Relaxed structures from a DFT study of P on Al's site in In3AlAs4 (P-43m)

They can include metastable forms and reference structures, such as a clean host or a free molecule. Learned potentials proposed many of the starting structures, and made any amorphous part.

A periodic cell (Al5As24In18P, charge +2), relaxed in r2SCAN+rVV10:
48
Lattice="-5.9727 -5.9727 5.9727 -5.9727 5.9727 5.9727 -5.9727 0 -11.9455" pbc="T T T"
In -8.954 0.084 -8.947
As -10.496 -1.414 -7.418
As -7.417 1.463 -7.366
In -8.954 -2.999 -6.036
Al -5.994 -0.002 -5.933
In -8.964 3.013 -5.899
As -10.571 -4.597 -4.599
As -7.436 -1.464 -4.539
As -10.504 1.41 -4.541
As -4.534 1.426 -4.517
In -12.003 -2.983 -2.989
In -2.999 -0.057 -2.988
In -8.944 -0.009 -2.973
In -11.859 3.016 -3.005
In -5.971 2.974 -2.976
As -10.501 -1.468 -1.459
As -13.341 1.461 -1.476
As -4.584 -1.414 -1.426
As -7.406 1.426 -1.418
As -10.522 4.568 -1.402
In -8.961 -3.012 -0.002
Al -11.917 -0.001 -0.039
Al -6.003 -0.003 0.04
In -8.961 2.981 0
As -13.338 -1.414 1.423
As -1.377 -1.355 1.372
As -10.513 1.425 1.419
As -7.399 4.567 1.401
As -7.42 -1.472 1.46
As -4.578 1.458 1.472
In -5.916 -2.987 2.986
In -14.922 -0.058 2.987
In -8.974 -0.009 2.972
In -11.95 2.974 2.971
In -6.059 3.015 3
As -10.49 -1.46 4.536
As -13.386 1.427 4.514
As -7.412 1.409 4.538
As -7.352 -4.595 4.598
Al -11.928 0.001 5.934
In -8.956 3.012 5.89
P -5.977 -5.964 5.974
In -8.972 -2.996 6.031
Al -5.973 0.008 5.972
As -7.425 -1.416 7.414
As -10.496 1.463 7.364
In -8.963 0.08 8.947
As -10.568 -1.357 10.568

A periodic cell (Al5As24In18P), relaxed in r2SCAN+rVV10:
48
Lattice="-5.9727 -5.9727 5.9727 -5.9727 5.9727 5.9727 -5.9727 0 -11.9455" pbc="T T T"
As -7.381 -1.408 -10.534
In -8.937 0.077 -8.929
As -10.448 -1.431 -7.377
As -7.392 1.519 -7.393
Al -6.008 0.006 -5.986
In -8.956 3.005 -5.876
In -9.001 -3.035 -5.832
As -10.64 -4.659 -4.654
As -4.581 1.453 -4.57
As -13.355 -1.43 -4.484
As -7.389 -1.426 -4.524
As -10.515 1.397 -4.536
In -11.803 -3.018 -3.025
In -8.93 0 -2.964
In -3.018 0.043 -3.021
In -14.908 0.07 -2.966
In -11.851 3.008 -2.977
As -10.493 -1.413 -1.414
As -4.526 -1.423 -1.429
As -7.396 1.448 -1.414
As -13.369 1.507 -1.419
As -10.479 4.601 -1.426
In -8.947 -2.985 0.008
Al -11.952 0.012 -0.017
Al -5.989 -0.037 -0.011
In -8.972 2.996 0.007
As -10.513 1.423 1.431
As -4.551 1.387 1.414
As -7.411 4.543 1.435
As -7.393 -1.458 1.471
As -13.38 -1.37 1.469
In -11.946 -2.968 2.987
In -5.875 -2.977 2.998
In -8.953 0.005 2.992
In -14.974 0.143 2.951
In -11.923 2.995 2.994
In -5.958 2.963 2.956
As -7.4 1.434 4.544
As -7.381 -4.554 4.555
As -10.477 -1.456 4.555
As -13.352 1.445 4.553
As -4.571 4.558 4.56
P -6.774 5.185 5.179
Al -11.961 -0.042 5.956
Al -5.988 -0.016 5.954
In -8.981 2.961 5.996
In -8.949 -2.987 6.061
As -10.537 1.386 7.394

A periodic cell (Al5As24In18P, charge -2), relaxed in r2SCAN+rVV10:
48
Lattice="-5.9727 -5.9727 5.9727 -5.9727 5.9727 5.9727 -5.9727 0 -11.9455" pbc="T T T"
In -8.814 0.002 -8.967
As -7.222 1.484 -7.491
As -10.434 -1.37 -7.373
As -10.449 4.273 -7.416
Al -11.944 0.017 -5.967
Al -5.942 0.014 -5.983
In -8.811 2.87 -5.931
In -9.213 -3.043 -5.643
As -11.014 -4.959 -5.023
As -13.359 -1.369 -4.465
As -7.388 -1.4 -4.549
As -10.483 1.414 -4.498
As -4.533 1.461 -4.53
As -13.39 4.226 -4.438
In -11.621 -3.033 -3.229
In -5.974 -2.945 -2.977
In -14.961 0.028 -2.873
In -8.918 -0.011 -2.941
In -2.901 0.134 -2.914
In -11.884 2.871 -2.796
As -10.551 -1.378 -1.412
As -4.473 -1.423 -1.444
As -7.37 1.478 -1.423
As -10.448 4.594 -1.437
As -13.485 1.487 -1.251
Al -5.913 0.023 -0.058
In -8.977 -2.949 -0.028
Al -11.995 0.007 0.032
In -8.947 3.017 0.019
As -7.397 -1.349 1.346
As -4.432 1.387 1.36
As -10.531 1.457 1.428
As -13.419 -1.387 1.485
As -7.408 4.559 1.477
In -15.17 0.202 2.759
In -5.935 2.883 2.89
In -11.939 -2.934 2.984
In -5.99 -2.813 2.985
In -8.964 0.011 2.96
As -10.564 -1.337 4.55
As -13.464 1.442 4.464
As -7.407 1.422 4.515
As -7.372 -4.327 4.551
P -6.366 5.278 5.609
In -8.946 -2.839 5.956
Al -12.045 0.041 5.964
In -9.04 2.861 5.996
As -10.626 1.398 7.477

A periodic cell (Al5As24In18P, charge -1, atomic moments summing to 0.5 μB), relaxed in r2SCAN+rVV10:
48
Lattice="-5.9727 -5.9727 5.9727 -5.9727 5.9727 5.9727 -5.9727 0 -11.9455" pbc="T T T"
In -8.901 0.035 -8.979
As -10.466 -1.399 -7.409
As -7.367 1.472 -7.41
As -10.514 4.439 -7.399
Al -5.984 -0.001 -5.979
In -9.043 -3.016 -5.856
In -8.929 2.947 -5.901
As -10.681 -4.647 -4.674
As -4.557 1.435 -4.55
As -13.401 -1.401 -4.493
As -7.4 -1.429 -4.537
As -10.52 1.393 -4.523
As -13.365 4.392 -4.472
In -11.848 -2.997 -3.045
In -5.954 -2.969 -2.983
In -8.939 -0.01 -2.966
In -2.938 0.078 -2.966
In -11.873 2.927 -2.887
As -10.522 -1.411 -1.418
As -4.5 -1.423 -1.448
As -13.413 1.449 -1.371
As -7.395 1.461 -1.441
As -10.474 4.581 -1.421
Al -5.959 -0.002 -0.059
In -8.97 -2.983 -0.005
Al -11.978 -0.011 0.008
In -8.954 2.998 0.014
As -7.413 -1.384 1.376
As -10.528 1.431 1.418
As -4.5 1.392 1.359
As -7.399 4.538 1.449
As -13.404 -1.394 1.472
In -5.963 -2.887 2.948
In -15.012 0.144 2.924
In -5.935 2.923 2.93
In -11.94 -2.961 2.972
In -8.966 0.002 2.969
As -7.353 -4.439 4.518
As -10.527 -1.404 4.541
As -7.399 1.413 4.515
As -13.383 1.451 4.53
P -6.654 5.194 5.345
In -8.941 -2.942 5.956
Al -11.989 -0.011 5.964
Al -5.993 -0.017 5.962
In -8.971 2.935 5.975
As -10.579 1.418 7.401
In -9.007 0.056 8.996

A periodic cell (Al5As24In18P, charge +1, atomic moments summing to 0.5 μB), relaxed in r2SCAN+rVV10:
48
Lattice="-5.9727 -5.9727 5.9727 -5.9727 5.9727 5.9727 -5.9727 0 -11.9455" pbc="T T T"
As -10.502 -1.423 -7.41
As -7.41 1.444 -7.39
In -8.954 -2.995 -6.002
Al -5.987 0 -5.958
In -8.954 2.998 -5.931
As -10.523 -4.557 -4.539
As -7.42 -1.444 -4.542
As -10.51 1.42 -4.545
As -4.55 1.437 -4.546
In -11.974 -2.977 -2.981
In -8.955 -0.004 -2.983
In -3.012 -0.023 -3.005
In -11.89 2.999 -2.987
In -5.971 2.982 -2.98
As -13.356 1.443 -1.451
As -10.511 -1.439 -1.441
As -4.566 -1.419 -1.433
As -7.408 1.43 -1.43
As -10.513 4.562 -1.415
In -8.96 -2.989 0
Al -11.929 0.004 -0.011
Al -5.992 -0.001 0.011
In -8.96 2.983 0
As -13.356 -1.419 1.43
As -7.408 -1.445 1.446
As -10.512 1.432 1.43
As -4.564 1.442 1.441
As -7.405 4.561 1.413
In -5.945 -2.984 2.985
In -14.91 -0.02 3.001
In -8.965 -0.003 2.979
In -2.987 0.049 2.985
In -11.951 2.982 2.978
In -6.026 2.995 2.98
As -7.403 -4.563 4.545
As -10.505 -1.437 4.539
As -13.372 1.439 4.543
As -7.407 1.42 4.54
As -4.568 4.554 4.559
In -8.964 2.999 5.923
P -5.976 -5.967 5.975
In -8.971 -2.989 5.993
Al -11.934 0.005 5.959
Al -5.973 0.003 5.971
As -7.415 -1.427 7.405
As -10.503 1.445 7.391
As -7.381 4.562 7.381
In -8.959 0.037 8.958

A periodic cell (Al5As24In18P, charge -1, atomic moments summing to 0.5 μB), relaxed in r2SCAN+rVV10:
48
Lattice="-5.9727 -5.9727 5.9727 -5.9727 5.9727 5.9727 -5.9727 0 -11.9455" pbc="T T T"
In -8.856 -0.101 -9.059
As -10.469 -1.422 -7.433
As -7.379 1.351 -7.413
P -11.677 -5.606 -6.229
In -8.928 -2.959 -5.964
Al -11.921 -0.021 -5.99
Al -5.928 -0.013 -5.97
In -8.953 2.888 -6.002
As -13.2 4.62 -4.709
As -13.36 -1.439 -4.55
As -7.365 -1.414 -4.525
As -10.531 1.405 -4.519
As -4.53 1.421 -4.526
As -10.465 -4.394 -4.427
In -14.946 -0.07 -2.963
In -8.967 -0.017 -2.983
In -2.983 -0.028 -2.952
In -12.033 2.987 -3.025
In -5.989 2.989 -2.997
In -11.976 -2.94 -2.898
As -4.516 -1.484 -1.399
As -10.522 -1.392 -1.372
As -13.399 1.405 -1.416
As -7.403 1.422 -1.44
As -10.528 4.495 -1.441
In -8.965 -2.984 0.015
Al -11.966 0.015 0.042
Al -5.963 -0.02 -0.044
In -8.956 2.976 0.005
As -13.413 -1.453 1.413
As -7.4 -1.407 1.41
As -4.522 1.351 1.402
As -10.517 1.43 1.453
As -7.396 4.511 1.459
In -5.956 -2.955 2.96
In -14.954 -0.018 2.994
In -8.966 -0.02 2.998
In -5.953 2.876 2.96
In -11.942 2.978 3.011
As -7.481 -4.409 4.491
As -10.568 -1.407 4.548
As -4.514 4.393 4.488
As -13.395 1.424 4.56
As -7.419 1.395 4.557
In -9.026 -2.95 6.002
Al -11.977 0.011 6.001
In -8.901 2.974 6.068
As -10.516 1.399 7.432

A periodic cell (Al11As48In36P, charge +2), relaxed in r2SCAN+rVV10:
96
Lattice="5.9727 11.9455 5.9727 5.9727 5.9727 -11.9455 -5.9727 11.9455 -5.9727" pbc="T T T"
In 0.066 14.932 -14.926
As 1.43 16.497 -13.349
In 2.979 8.974 -11.879
Al -0.001 11.952 -11.941
In 2.998 14.932 -11.927
Al 0.006 17.927 -11.923
In 2.985 20.898 -11.943
As 4.544 10.551 -10.515
As 1.422 13.382 -10.515
As -1.425 16.499 -10.513
As 4.542 16.508 -10.513
As 1.43 19.355 -10.509
As 4.542 22.456 -10.519
In 2.979 6.051 -8.952
In 5.909 8.973 -8.952
In -2.979 12.023 -8.967
In 5.954 14.933 -8.971
In 0.019 14.96 -8.958
In 2.979 17.926 -8.952
In 5.964 20.901 -8.956
In 2.988 23.891 -8.969
In -0.014 8.984 -8.942
In 2.978 11.973 -8.945
As 4.545 7.41 -7.374
As 1.433 10.526 -7.398
As 7.409 10.496 -7.421
As -1.401 13.383 -7.4
As 4.548 13.384 -7.396
As 1.427 16.511 -7.382
As 7.375 16.499 -7.402
As 4.533 19.357 -7.398
As 7.41 22.446 -7.398
As 1.43 22.47 -7.41
As 4.547 25.337 -7.427
In 3.004 3.01 -5.987
Al 0.005 5.979 -5.974
In 2.989 8.988 -5.954
Al 0.023 11.955 -5.967
Al 5.988 11.95 -5.991
In -2.979 14.945 -6.036
In 2.985 14.94 -5.974
In 8.953 14.933 -6.041
Al -0.018 17.923 -5.958
Al 5.946 17.924 -5.972
In 2.97 20.909 -5.977
In -2.98 8.959 -5.907
As 1.43 7.409 -4.551
As -4.599 13.327 -4.598
As 7.425 13.395 -4.554
As 10.572 16.555 -4.603
As -1.403 10.524 -4.543
As 4.565 10.538 -4.546
As 1.437 13.382 -4.543
As -1.448 16.469 -4.538
As 4.536 16.498 -4.543
As 1.419 19.368 -4.52
As 7.369 19.358 -4.543
As 4.515 22.47 -4.533
In 0.066 3.002 -2.994
In -2.971 5.969 -2.972
In 3.001 6 -2.995
In 0.019 8.959 -2.975
In 5.972 8.967 -2.988
In -2.974 11.891 -2.975
In 2.994 11.953 -2.994
In 0.003 14.925 -2.989
In 5.968 14.937 -3.003
In 2.977 17.918 -2.985
In -0.068 20.906 -2.993
As 7.413 16.497 -1.458
As 1.432 4.578 -1.429
As -1.426 7.414 -1.427
As 4.55 7.412 -1.425
As 1.433 10.535 -1.432
As -1.441 13.379 -1.442
As 4.548 13.384 -1.44
As 1.428 16.483 -1.431
As -1.43 19.324 -1.43
As 4.519 19.364 -1.426
As 1.371 22.526 -1.375
P 0.001 0.009 0.001
Al 0.003 5.998 0.003
In 2.975 8.96 -0.019
Al 0 11.946 0
Al 5.973 11.951 -0.027
In 2.99 14.928 -0.009
Al -0.002 17.893 -0.002
As 1.429 7.417 1.429
As 4.544 10.527 1.401
As 1.441 13.383 1.442
As 7.402 13.384 1.396
As 4.548 16.474 1.437
As 1.427 19.322 1.427
In 2.971 5.968 2.97
In 2.973 11.891 2.973
As 4.596 13.328 4.596

A periodic cell (Al11As48In36P), relaxed in r2SCAN+rVV10:
96
Lattice="5.9727 11.9455 5.9727 5.9727 5.9727 -11.9455 -5.9727 11.9455 -5.9727" pbc="T T T"
As 1.271 19.21 -16.637
In 2.913 18.073 -14.993
In 2.995 11.94 -14.914
In 0.071 14.957 -14.93
As 4.539 13.387 -13.368
As 1.454 16.545 -13.385
As 4.534 19.359 -13.375
As 4.534 25.321 -13.376
In 2.967 14.947 -11.953
Al -0.014 17.919 -11.951
Al 5.944 17.915 -11.965
Al 5.955 23.887 -11.957
In 2.999 8.964 -11.866
Al 5.96 11.944 -11.946
In 2.983 20.917 -11.949
As 7.357 19.367 -10.554
As 4.58 10.513 -10.477
As 1.415 13.376 -10.523
As 7.393 13.37 -10.515
As -1.436 16.498 -10.511
As 4.531 16.494 -10.52
As 1.42 19.353 -10.526
As 4.539 22.471 -10.511
As 7.397 25.294 -10.514
In 2.996 6.056 -8.957
In 6.106 8.907 -9.016
In 2.981 11.947 -8.967
In 8.954 11.939 -8.954
In -0.018 14.924 -8.956
In 5.957 14.93 -8.967
In 2.972 17.926 -8.967
In 8.903 17.934 -9.01
In 5.965 20.911 -8.958
In 2.981 23.898 -8.959
In -0.019 8.98 -8.944
In -2.992 12.031 -8.937
As 4.579 7.444 -7.412
As 1.425 10.526 -7.397
As 7.391 10.526 -7.392
As -1.45 13.418 -7.35
As 4.53 13.377 -7.403
As 1.423 16.483 -7.414
As 7.386 16.487 -7.409
As 10.506 19.312 -7.405
As 4.534 19.353 -7.405
As 7.416 22.439 -7.385
As 1.421 22.465 -7.406
As 4.553 25.346 -7.428
P 11.12 17.102 -6.789
In 2.994 3.007 -5.985
In 2.977 8.95 -5.978
Al -0.015 11.947 -5.974
Al 5.941 11.928 -5.978
In 2.971 14.93 -5.973
In 8.9 14.886 -5.965
Al -0.012 17.901 -5.994
Al 5.954 17.906 -5.99
In 2.981 20.914 -5.976
Al 5.965 23.893 -5.974
In -2.992 8.985 -5.895
In -3.051 14.882 -5.821
As 10.505 16.489 -4.582
As 1.439 19.315 -4.584
As 1.411 7.402 -4.543
As 4.522 10.51 -4.542
As -1.451 10.574 -4.507
As 7.353 13.342 -4.529
As 1.411 13.381 -4.541
As -1.425 16.502 -4.541
As 4.533 16.492 -4.547
As 7.359 19.351 -4.545
As 4.51 22.483 -4.523
In 0.077 2.992 -2.963
In 2.969 5.973 -2.978
In -0.021 8.975 -2.995
In 5.964 8.958 -2.992
In 2.97 11.952 -2.99
In -0.009 14.946 -2.977
In 5.961 14.939 -2.987
In 2.983 17.924 -2.984
In -0.001 20.857 -3.041
As 7.412 16.509 -1.455
As 1.46 4.541 -1.376
As 4.535 7.404 -1.431
As 1.415 10.52 -1.433
As 4.534 13.379 -1.431
As 1.433 16.498 -1.423
As 4.511 19.374 -1.412
As 1.382 22.458 -1.434
In 2.969 8.956 -0.006
Al 5.951 11.933 -0.012
In 2.986 14.938 0.003
Al 5.963 17.92 0.002
As 4.529 10.514 1.419
As 7.394 13.379 1.396
As 4.554 16.467 1.455

A periodic cell (Al11As48In36P, charge +1, atomic moments summing to 0.5 μB), relaxed in r2SCAN+rVV10:
96
Lattice="5.9727 11.9455 5.9727 5.9727 5.9727 -11.9455 -5.9727 11.9455 -5.9727" pbc="T T T"
As 1.416 19.333 -16.498
In 0.032 14.919 -14.922
In 2.995 17.884 -14.921
As 4.544 13.373 -13.372
As 1.426 16.488 -13.361
As 4.539 19.344 -13.377
In -2.979 14.936 -11.952
In 2.976 8.967 -11.91
Al 5.973 11.953 -11.943
In 2.991 14.926 -11.937
Al 0.002 17.916 -11.933
In 2.985 20.895 -11.944
As 4.543 10.529 -10.515
As 1.424 13.371 -10.518
As 7.4 13.376 -10.515
As -1.429 16.488 -10.515
As 4.542 16.492 -10.516
As 1.427 19.345 -10.513
As 7.403 19.345 -10.513
As 4.542 22.454 -10.517
In -0.008 8.964 -8.95
In -2.975 11.977 -8.972
In 2.98 11.955 -8.952
In 0.007 14.938 -8.96
In 5.962 14.926 -8.965
In 2.982 17.916 -8.957
In 5.968 20.897 -8.958
In 2.985 23.883 -8.964
In 2.971 6.007 -8.946
In 5.937 8.966 -8.947
As 4.542 7.399 -7.386
As 1.428 10.516 -7.4
As 7.404 10.506 -7.405
As -1.417 13.371 -7.401
As 4.546 13.373 -7.398
As 1.426 16.491 -7.395
As 7.387 16.488 -7.4
As 4.538 19.345 -7.401
As 10.523 19.334 -7.392
As 1.426 22.459 -7.405
As 7.402 22.452 -7.403
As 4.543 25.317 -7.41
In 2.983 8.966 -5.962
Al 0.01 11.943 -5.969
Al 5.976 11.942 -5.977
In -2.978 14.937 -6.005
In 2.984 14.928 -5.975
In 8.948 14.92 -6.006
Al -0.006 17.913 -5.969
Al 5.957 17.914 -5.973
P 11.943 17.917 -5.972
In 2.978 20.9 -5.977
Al 5.973 23.887 -5.972
In -2.977 8.945 -5.941
As 10.522 16.498 -4.551
As 1.425 7.399 -4.545
As -1.419 10.515 -4.546
As 4.55 10.52 -4.545
As 1.43 13.373 -4.543
As 7.407 13.375 -4.545
As -1.434 16.479 -4.54
As 4.539 16.486 -4.546
As 1.426 19.346 -4.538
As 7.384 19.345 -4.545
As 4.536 22.456 -4.544
In 0.034 2.993 -2.994
In -2.981 5.966 -2.98
In 2.992 5.981 -2.99
In 0.006 8.954 -2.98
In 5.969 8.956 -2.987
In 2.987 11.943 -2.99
In 0 14.923 -2.986
In 5.967 14.928 -2.993
In 2.981 17.91 -2.987
In -0.034 20.892 -2.998
As 1.429 4.555 -1.427
As 4.546 7.4 -1.425
As 1.428 10.519 -1.43
As 4.543 13.372 -1.433
As 1.427 16.481 -1.429
As 7.401 16.483 -1.435
As -1.429 19.331 -1.428
As 4.535 19.343 -1.429
As 1.422 22.466 -1.424
In 2.979 8.953 -0.01
Al -0.001 11.938 0
Al 5.971 11.941 -0.014
In 2.986 14.923 -0.004
Al -0.002 17.898 -0.001
Al 5.973 17.913 0.002
As 4.544 10.516 1.415
As 7.399 13.371 1.413
As 4.541 16.479 1.431
As 1.425 19.329 1.426
In 2.978 5.965 2.98
In 2.974 11.909 2.975

A periodic cell (Al5As24In18P), relaxed in r2SCAN+rVV10:
48
Lattice="-5.9727 -5.9727 5.9727 -5.9727 5.9727 5.9727 -5.9727 0 -11.9455" pbc="T T T"
As -7.405 1.415 -7.42
In -8.96 -2.996 -5.97
Al -5.981 -0.001 -5.985
In -8.943 2.965 -5.962
As -4.573 1.454 -4.578
As -13.358 4.519 -4.555
As -10.482 -4.523 -4.472
As -7.405 -1.428 -4.548
As -10.517 1.422 -4.544
In -11.943 -2.965 -2.961
In -5.979 -2.981 -2.989
In -14.927 -0.008 -2.971
In -8.959 0.001 -2.992
In -3.032 0.019 -3.025
In -11.919 2.983 -2.974
As -10.521 -1.398 -1.421
As -4.543 -1.426 -1.44
As -13.37 1.431 -1.428
As -7.404 1.434 -1.442
As -10.503 4.551 -1.423
In -8.965 -2.962 -0.002
Al -11.945 0.014 0.021
Al -5.98 -0.002 -0.02
In -8.954 2.982 0.001
As -13.381 -1.423 1.434
As -7.4 -1.417 1.429
As -10.511 1.438 1.443
As -4.552 1.424 1.408
As -7.41 4.556 1.431
In -11.948 -2.975 2.987
In -5.978 -2.984 2.98
In -14.895 0.012 3.023
In -8.96 -0.002 2.989
In -2.988 0.007 2.957
In -5.99 2.972 2.964
As -7.467 -4.518 4.493
As -10.531 -1.41 4.546
As -4.534 -1.435 4.532
As -7.4 1.421 4.541
As -4.54 4.489 4.535
As -13.359 1.455 4.575
P -5.97 -5.96 5.972
In -8.977 -2.969 5.965
Al -11.944 0.016 5.989
Al -5.969 -0.008 5.968
In -8.967 2.978 5.952
As -7.4 -1.436 7.402
As -10.503 1.426 7.421

A periodic cell (Al5As24In18P, charge +2), relaxed in HSE06:
48
Lattice="-5.9727 -5.9727 5.9727 -5.9727 5.9727 5.9727 -5.9727 0 -11.9455" pbc="T T T"
In -8.961 0.079 -8.945
As -7.42 1.462 -7.374
In -8.948 -2.989 -6.035
Al -5.99 0 -5.94
In -8.963 3.005 -5.899
As -10.569 -4.595 -4.6
As -7.43 -1.458 -4.539
As -10.506 1.416 -4.536
As -4.535 1.428 -4.517
In -11.999 -2.979 -2.98
In -3.005 -0.06 -2.991
In -8.947 -0.014 -2.973
In -11.866 3.011 -2.998
In -5.969 2.973 -2.972
As -10.501 -1.465 -1.453
As -13.349 1.459 -1.47
As -4.578 -1.42 -1.427
As -7.409 1.426 -1.423
As -10.519 4.562 -1.409
In -8.962 -3.015 -0.002
Al -11.92 0 -0.031
Al -6.001 -0.002 0.032
In -8.96 2.978 -0.002
As -13.344 -1.422 1.425
As -1.374 -1.352 1.369
As -10.508 1.427 1.421
As -7.402 4.562 1.409
As -7.42 -1.469 1.452
As -4.569 1.457 1.466
In -5.92 -2.981 2.978
In -14.916 -0.062 2.99
In -8.972 -0.015 2.97
In -11.95 2.973 2.968
In -6.051 3.01 2.994
As -10.492 -1.454 4.538
As -4.528 -1.418 4.528
As -13.385 1.43 4.514
As -7.412 1.416 4.533
As -7.351 -4.594 4.599
Al -11.933 0.002 5.94
In -8.959 3.005 5.892
P -5.976 -5.957 5.974
In -8.975 -2.987 6.03
Al -5.974 0.013 5.972
As -7.42 -1.42 7.415
As -10.498 1.462 7.372
In -8.958 0.078 8.943
As -10.571 -1.352 10.573

A periodic cell (Al5As24In18P, charge +1, net moment 1 μB), relaxed in HSE06:
48
Lattice="-5.9727 -5.9727 5.9727 -5.9727 5.9727 5.9727 -5.9727 0 -11.9455" pbc="T T T"
As -10.502 -1.423 -7.41
As -7.41 1.444 -7.39
In -8.954 -2.995 -6.002
Al -5.987 0 -5.958
In -8.954 2.998 -5.931
As -10.523 -4.557 -4.539
As -7.42 -1.444 -4.542
As -10.51 1.42 -4.545
As -4.55 1.437 -4.546
In -11.974 -2.977 -2.981
In -8.955 -0.004 -2.983
In -3.012 -0.023 -3.005
In -11.89 2.999 -2.987
In -5.971 2.982 -2.98
As -13.356 1.443 -1.451
As -10.511 -1.439 -1.441
As -4.566 -1.419 -1.433
As -7.408 1.43 -1.43
As -10.513 4.562 -1.415
In -8.96 -2.989 0
Al -11.929 0.004 -0.011
Al -5.992 -0.001 0.011
In -8.96 2.983 0
As -13.356 -1.419 1.43
As -7.408 -1.445 1.446
As -10.512 1.432 1.43
As -4.564 1.442 1.441
As -7.405 4.561 1.413
In -5.945 -2.984 2.985
In -14.91 -0.02 3.001
In -8.965 -0.003 2.979
In -2.987 0.049 2.985
In -11.951 2.982 2.978
In -6.026 2.995 2.98
As -7.403 -4.563 4.545
As -10.505 -1.437 4.539
As -13.372 1.439 4.543
As -7.407 1.42 4.54
As -4.568 4.554 4.559
In -8.964 2.999 5.923
P -5.976 -5.967 5.975
In -8.971 -2.989 5.993
Al -11.934 0.005 5.959
Al -5.973 0.003 5.971
As -7.415 -1.427 7.405
As -10.503 1.445 7.391
As -7.381 4.562 7.381
In -8.959 0.037 8.958

A periodic cell (Al5As24In18P), relaxed in HSE06:
48
Lattice="-5.9727 -5.9727 5.9727 -5.9727 5.9727 5.9727 -5.9727 0 -11.9455" pbc="T T T"
In -8.939 0.074 -8.932
As -10.442 -1.438 -7.372
As -7.387 1.522 -7.406
Al -5.998 0.018 -5.99
In -8.953 3.002 -5.883
In -9.006 -3.038 -5.815
As -10.652 -4.667 -4.667
As -4.567 1.458 -4.569
As -13.349 -1.439 -4.477
As -7.384 -1.418 -4.535
As -10.513 1.4 -4.536
In -11.787 -3.023 -3.029
In -5.962 -2.976 -2.978
In -8.933 -0.007 -2.967
In -3.017 0.033 -3.021
In -14.903 0.067 -2.962
In -11.858 3.006 -2.977
As -10.501 -1.407 -1.408
As -4.523 -1.428 -1.43
As -7.399 1.449 -1.419
As -13.378 1.513 -1.41
As -10.479 4.605 -1.44
In -8.944 -2.983 -0.001
Al -11.955 0.02 -0.007
Al -5.988 -0.034 -0.013
In -8.977 2.998 0.001
As -1.412 -1.411 1.408
As -10.513 1.432 1.441
As -4.549 1.392 1.413
As -7.412 4.537 1.435
As -7.392 -1.458 1.471
As -13.392 -1.366 1.473
In -14.984 0.161 2.941
In -11.949 -2.967 2.982
In -5.88 -2.977 3.006
In -8.954 -0.001 2.994
In -5.961 2.963 2.959
As -7.4 1.433 4.543
As -7.383 -4.565 4.554
As -10.481 -1.461 4.556
As -13.351 1.436 4.554
As -4.574 4.557 4.558
P -6.767 5.186 5.185
Al -11.955 -0.038 5.967
Al -5.987 -0.019 5.958
In -8.979 2.96 5.993
In -8.943 -2.988 6.058
As -10.529 1.392 7.406

A periodic cell (Al5As24In18P, charge -1, net moment 1 μB), relaxed in HSE06:
48
Lattice="-5.9727 -5.9727 5.9727 -5.9727 5.9727 5.9727 -5.9727 0 -11.9455" pbc="T T T"
In -8.906 0.027 -8.981
As -10.462 -1.411 -7.403
As -7.366 1.473 -7.426
As -10.514 4.435 -7.398
Al -5.978 0.008 -5.989
In -8.925 2.946 -5.908
In -9.041 -3.018 -5.841
As -10.678 -4.648 -4.677
As -4.549 1.435 -4.555
As -13.39 -1.413 -4.488
As -7.393 -1.421 -4.546
As -10.518 1.398 -4.524
As -13.366 4.395 -4.483
In -11.829 -3.004 -3.047
In -5.966 -2.969 -2.981
In -8.942 -0.016 -2.971
In -2.945 0.068 -2.97
In -11.883 2.929 -2.893
As -10.528 -1.406 -1.414
As -4.502 -1.428 -1.449
As -13.419 1.452 -1.367
As -7.398 1.459 -1.448
As -10.473 4.583 -1.434
Al -5.959 0 -0.058
In -8.97 -2.981 -0.01
Al -11.978 -0.003 0.017
In -8.96 2.998 0.008
As -7.41 -1.388 1.38
As -10.527 1.438 1.43
As -4.501 1.398 1.365
As -7.404 4.534 1.447
As -13.412 -1.392 1.476
In -15.014 0.157 2.922
In -5.941 2.926 2.934
In -11.939 -2.963 2.967
In -5.964 -2.893 2.955
In -8.964 -0.001 2.973
As -7.376 -4.435 4.507
As -10.531 -1.405 4.541
As -13.383 1.443 4.537
As -7.398 1.415 4.521
P -6.645 5.209 5.344
In -8.944 -2.939 5.959
Al -11.983 -0.007 5.975
Al -5.989 -0.021 5.964
In -8.973 2.935 5.975
As -10.568 1.419 7.414
In -8.998 0.044 8.999

A periodic cell (Al5As24In18P, charge -2), relaxed in HSE06:
48
Lattice="-5.9727 -5.9727 5.9727 -5.9727 5.9727 5.9727 -5.9727 0 -11.9455" pbc="T T T"
In -8.833 -0.036 -9.053
As -7.303 1.421 -7.47
As -10.446 -1.377 -7.428
As -10.526 4.268 -7.382
Al -5.923 0.02 -5.99
In -8.857 2.875 -5.944
In -9.033 -2.97 -5.827
As -10.69 -4.612 -4.716
As -13.415 -1.379 -4.474
As -7.355 -1.392 -4.544
As -10.492 1.386 -4.516
As -4.515 1.424 -4.523
As -13.362 4.231 -4.518
In -11.812 -2.975 -3.065
In -5.954 -2.956 -2.972
In -8.931 -0.023 -2.961
In -15.026 -0.018 -2.857
In -2.869 0.098 -2.878
In -11.887 2.883 -2.859
As -7.388 1.473 -1.452
As -10.457 4.578 -1.451
As -10.54 -1.382 -1.397
As -4.475 -1.436 -1.438
As -13.441 1.439 -1.329
Al -5.93 0.025 -0.083
In -8.986 -2.959 0.003
Al -11.987 0.009 0.039
In -8.957 3.005 0.008
As -7.409 -1.33 1.33
As -4.461 1.384 1.337
As -10.528 1.447 1.431
As -13.42 -1.402 1.464
As -7.419 4.533 1.475
In -6.018 -2.826 2.945
In -15.032 0.182 2.883
In -5.951 2.866 2.901
In -11.939 -2.956 2.955
In -8.973 -0.012 2.971
As -7.418 -4.27 4.514
As -10.608 -1.336 4.54
As -7.415 1.395 4.52
As -13.41 1.47 4.535
P -6.393 5.312 5.586
In -8.999 -2.843 5.929
Al -12.037 0.028 6.003
Al -5.98 -0.018 5.973
In -9.037 2.847 5.994
As -10.624 1.384 7.486
